Relaxed structures: amorphous Ta0.6Nd0.4O2.1 on 4H-SiC

The learned potential PET-MAD made the insulator by melting and quenching. DFT then relaxed each cell, the stacks only partly.

A periodic stack with two interfaces, and hydrogen caps where the channel is cut (C120H24Nd12O75Si120Ta18), relaxed in r2SCAN:
369
Lattice="9.2284 5.328 0 -9.2284 5.328 0 0 0 45.4194" pbc="T T T"
Si -6.168 5.315 -0.004
Si 1.584 7.981 0.033
Si 4.627 7.979 0.04
Si 0 10.613 0.009
Si -3.099 5.34 0.062
C 0.015 1.773 0.517
C 1.534 4.441 0.532
C -3.06 1.767 0.609
C -4.632 4.434 0.622
C 4.62 4.45 0.594
C -6.116 7.098 0.585
C -3.06 7.107 0.638
C 0.035 7.087 0.609
C -1.535 9.759 0.618
C 1.541 9.757 0.648
C -1.568 4.428 0.664
C 3.096 7.098 0.66
Si 0.002 1.776 2.478
Si -4.62 4.439 2.519
Si -1.544 4.437 2.53
Si 1.539 4.439 2.477
Si 4.615 4.441 2.493
Si 7.689 4.438 2.502
Si -6.143 7.104 2.491
Si -3.075 7.107 2.514
Si 0.008 7.1 2.507
Si 3.079 7.099 2.531
Si 6.157 7.099 2.505
Si 1.538 9.764 2.526
C -1.538 0.888 3.142
C 1.538 0.888 3.142
C -6.152 3.552 3.142
C -3.076 3.552 3.142
C 0 3.552 3.142
C 3.076 3.552 3.142
C 6.152 3.552 3.142
C -4.614 6.216 3.142
C -1.538 6.216 3.142
C 1.538 6.216 3.142
C 4.614 6.216 3.142
C 0 8.88 3.142
Si -1.538 0.888 5.036
Si 1.538 0.888 5.036
Si -6.152 3.552 5.036
Si -3.076 3.552 5.036
Si 0 3.552 5.036
Si 3.076 3.552 5.036
Si 6.152 3.552 5.036
Si -4.614 6.216 5.036
Si -1.538 6.216 5.036
Si 1.538 6.216 5.036
Si 4.614 6.216 5.036
Si 0 8.88 5.036
C -3.076 1.776 5.666
C 0 1.776 5.666
C 3.076 1.776 5.666
C -7.69 4.44 5.666
C -4.614 4.44 5.666
C -1.538 4.44 5.666
C 1.538 4.44 5.666
C 4.614 4.44 5.666
C 7.69 4.44 5.666
C -3.076 7.104 5.666
C 0 7.104 5.666
C 3.076 7.104 5.666
Si -3.076 1.776 7.554
Si 0 1.776 7.554
Si 3.076 1.776 7.554
Si -7.69 4.44 7.554
Si -4.614 4.44 7.554
Si -1.538 4.44 7.554
Si 1.538 4.44 7.554
Si 4.614 4.44 7.554
Si 7.69 4.44 7.554
Si -3.076 7.104 7.554
Si 0 7.104 7.554
Si 3.076 7.104 7.554
C 0 0 8.178
C -4.614 2.664 8.178
C -1.538 2.664 8.178
C 1.538 2.664 8.178
C 4.614 2.664 8.178
C -6.152 5.328 8.178
C -3.076 5.328 8.178
C 0 5.328 8.178
C 3.076 5.328 8.178
C 6.152 5.328 8.178
C -1.538 7.992 8.178
C 1.538 7.992 8.178
Si 0 0 10.071
Si -4.614 2.664 10.071
Si -1.538 2.664 10.071
Si 1.538 2.664 10.071
Si 4.614 2.664 10.071
Si -6.152 5.328 10.071
Si -3.076 5.328 10.071
Si 0 5.328 10.071
Si 3.076 5.328 10.071
Si 6.152 5.328 10.071
Si -1.538 7.992 10.071
Si 1.538 7.992 10.071
C -3.076 1.776 10.702
C 0 1.776 10.702
C 3.076 1.776 10.702
C -7.69 4.44 10.702
C -4.614 4.44 10.702
C -1.538 4.44 10.702
C 1.538 4.44 10.702
C 4.614 4.44 10.702
C 7.69 4.44 10.702
C -3.076 7.104 10.702
C 0 7.104 10.702
C 3.076 7.104 10.702
H -3.076 1.776 11.772
H 0 1.776 11.772
H 3.076 1.776 11.772
H -7.69 4.44 11.772
H -4.614 4.44 11.772
H -1.538 4.44 11.772
H 1.538 4.44 11.772
H 4.614 4.44 11.772
H 7.69 4.44 11.772
H -3.076 7.104 11.772
H 0 7.104 11.772
H 3.076 7.104 11.772
H -3.076 1.776 15.632
H 0 1.776 15.632
H 3.076 1.776 15.632
H -7.69 4.44 15.632
H -4.614 4.44 15.632
H -1.538 4.44 15.632
H 1.538 4.44 15.632
H 4.614 4.44 15.632
H 7.69 4.44 15.632
H -3.076 7.104 15.632
H 0 7.104 15.632
H 3.076 7.104 15.632
C -3.076 1.776 16.702
C 0 1.776 16.702
C 3.076 1.776 16.702
C -7.69 4.44 16.702
C -4.614 4.44 16.702
C -1.538 4.44 16.702
C 1.538 4.44 16.702
C 4.614 4.44 16.702
C 7.69 4.44 16.702
C -3.076 7.104 16.702
C 0 7.104 16.702
C 3.076 7.104 16.702
Si 0 0 17.333
Si -4.614 2.664 17.333
Si -1.538 2.664 17.333
Si 1.538 2.664 17.333
Si 4.614 2.664 17.333
Si -6.152 5.328 17.333
Si -3.076 5.328 17.333
Si 0 5.328 17.333
Si 3.076 5.328 17.333
Si 6.152 5.328 17.333
Si -1.538 7.992 17.333
Si 1.538 7.992 17.333
C 0 0 19.227
C -4.614 2.664 19.227
C -1.538 2.664 19.227
C 1.538 2.664 19.227
C 4.614 2.664 19.227
C -6.152 5.328 19.227
C -3.076 5.328 19.227
C 0 5.328 19.227
C 3.076 5.328 19.227
C 6.152 5.328 19.227
C -1.538 7.992 19.227
C 1.538 7.992 19.227
Si -3.076 1.776 19.85
Si 0 1.776 19.85
Si 3.076 1.776 19.85
Si -7.69 4.44 19.85
Si -4.614 4.44 19.85
Si -1.538 4.44 19.85
Si 1.538 4.44 19.85
Si 4.614 4.44 19.85
Si 7.69 4.44 19.85
Si -3.076 7.104 19.85
Si 0 7.104 19.85
Si 3.076 7.104 19.85
C -3.076 1.776 21.738
C 0 1.776 21.738
C 3.076 1.776 21.738
C -7.69 4.44 21.738
C -4.614 4.44 21.738
C -1.538 4.44 21.738
C 1.538 4.44 21.738
C 4.614 4.44 21.738
C 7.69 4.44 21.738
C -3.076 7.104 21.738
C 0 7.104 21.738
C 3.076 7.104 21.738
Si -1.538 0.888 22.369
Si 1.538 0.888 22.369
Si -6.152 3.552 22.369
Si -3.076 3.552 22.369
Si 0 3.552 22.369
Si 3.076 3.552 22.369
Si 6.152 3.552 22.369
Si -4.614 6.216 22.369
Si -1.538 6.216 22.369
Si 1.538 6.216 22.369
Si 4.614 6.216 22.369
Si 0 8.88 22.369
C -1.538 0.888 24.262
C 1.538 0.888 24.262
C -6.152 3.552 24.262
C -3.076 3.552 24.262
C 0 3.552 24.262
C 3.076 3.552 24.262
C 6.152 3.552 24.262
C -4.614 6.216 24.262
C -1.538 6.216 24.262
C 1.538 6.216 24.262
C 4.614 6.216 24.262
C 0 8.88 24.262
Si -0.008 1.782 24.884
Si -4.613 4.44 24.892
Si -1.539 4.442 24.858
Si 1.542 4.435 24.878
Si 7.687 4.453 24.887
Si -6.143 7.095 24.891
Si -3.08 7.108 24.892
Si 0.002 7.102 24.903
Si 3.077 7.092 24.929
Si 6.139 7.102 24.897
Si 1.53 9.764 24.897
Si 4.618 4.441 24.963
C 1.54 4.411 26.746
C -1.547 4.458 26.721
C -0.028 1.809 26.783
C -4.613 4.442 26.789
C 7.688 4.491 26.754
C -6.135 7.069 26.773
C -3.076 7.12 26.769
C -0.007 7.096 26.823
C 6.111 7.119 26.786
C 1.511 9.758 26.803
C 3.064 7.076 26.874
C 4.624 4.441 26.956
Si 1.566 2.628 27.333
Si -1.601 2.716 27.342
Si -3.062 5.355 27.349
Si -0.016 0.036 27.4
Si -6.167 5.296 27.395
Si 0.005 5.279 27.353
Si 1.523 7.981 27.439
Si -1.561 8.063 27.367
Si -4.636 2.678 27.452
Si 3.017 5.267 27.546
Si 6.2 5.378 27.519
Si -4.603 7.945 27.52
O -0.05 0.27 29.042
O 1.723 2.558 28.972
O -1.824 2.838 28.994
O -6.235 5.117 29.039
O 0.012 5.123 28.999
O -2.923 5.318 29.004
O -1.59 8.248 28.958
O -4.695 2.856 29.135
O 6.516 5.647 29.123
O -4.618 7.702 29.122
O 1.618 8.014 29.128
O 2.679 5.073 29.156
Ta -1.273 1.173 30.206
Ta 1.378 3.981 30.262
Nd -1.126 6.65 30.291
Ta -3.097 3.865 30.383
Ta 2.864 8.821 30.368
Nd -5.811 6.742 30.702
O -0.03 2.622 30.809
O -4.768 4.465 31.119
O -2.716 2.263 31.349
O -7.429 4.655 31.343
O 2.562 3.367 31.498
O -2.165 4.983 31.507
O 0.656 5.359 31.552
O 8.106 5.572 31.818
O 2.97 7.57 31.927
O -0.802 7.444 32.593
Nd 0.267 9.578 33.058
Ta -0.093 5.773 33.2
Nd -1.657 2.115 33.526
O -5.569 6.825 33.592
Ta 3.16 7.265 33.795
O 0.646 1.28 33.901
O -0.96 4.317 33.906
O 3.764 5.401 34.068
O 1.367 6.312 34.168
O 4.98 7.751 34.239
O 2.191 8.8 34.437
O 7.706 4.933 34.515
Ta 2.211 1.925 34.642
O -1.936 7.443 35.391
O 4.867 3.323 35.482
O 2.165 3.656 35.469
Nd -4.111 6.139 35.486
Ta 6.707 3.986 35.734
O -2.142 2.472 35.828
Ta 3.633 4.854 35.882
O -6.534 6.159 36.05
O 3.374 6.839 36.153
Ta -3.875 2.357 36.3
O -4.63 4.091 36.393
O 5.578 5.567 36.375
Nd 2.214 9.147 36.858
O -1.028 5.076 36.97
Ta -1.238 6.856 37.235
O 0.513 7.526 37.294
O -1.779 9.226 37.411
O -3.307 6.825 37.52
O 3.623 4.376 37.879
O -3.75 2.305 38.336
O -1.08 1.56 38.718
O 0.838 9.966 38.697
Nd 6.286 5.458 38.947
O 2.954 8.279 38.904
Nd -0.805 3.881 38.964
O -1.378 6.652 39.179
Ta 2.67 3.546 39.348
O -4.056 4.854 39.313
O 1.303 4.93 39.343
O 1.145 2.386 39.384
Ta -3.54 6.902 39.537
O -5.437 7.173 39.478
Nd 0.939 7.371 39.735
Ta 0.22 0.603 39.808
Ta -4.668 3.211 39.882
O -3.288 8.733 39.937
O 7.892 5.315 40.675
O 4.657 6.67 40.894
O 3.16 3.745 41.117
O -0.762 4.406 41.259
O -3.254 3.494 41.362
O -7.712 5.846 41.362
O -3.316 6.473 41.363
O -6.025 3.497 41.546
O 0.231 8.701 41.5
O 1.98 6.477 41.571
Nd -5.581 6.885 42.231
Nd -2.394 9.063 42.284
Nd 1.285 4.481 42.381
Ta 3.569 7.047 42.431
Ta -2.127 4.273 42.603
Ta 1.384 9.625 42.6
O 1.784 2.649 43.685
O -1.662 2.833 43.725
O 6.202 5.308 43.734
O 3.105 5.551 43.726
O -4.437 8.05 43.737
O -0.357 5.2 43.785
O -6.311 5.269 43.753
O -3.17 5.285 43.826
O -1.423 7.899 43.818
O 4.588 7.896 43.818
O 1.814 8.075 43.786
O 0.116 10.399 43.765
Si 1.599 2.646 45.316
Si 6.168 5.322 45.345
Si -1.555 2.674 45.402
Si -0.072 5.316 45.406
Si 3.101 5.354 45.401
Si -4.561 8.012 45.37
Si -1.507 7.968 45.41
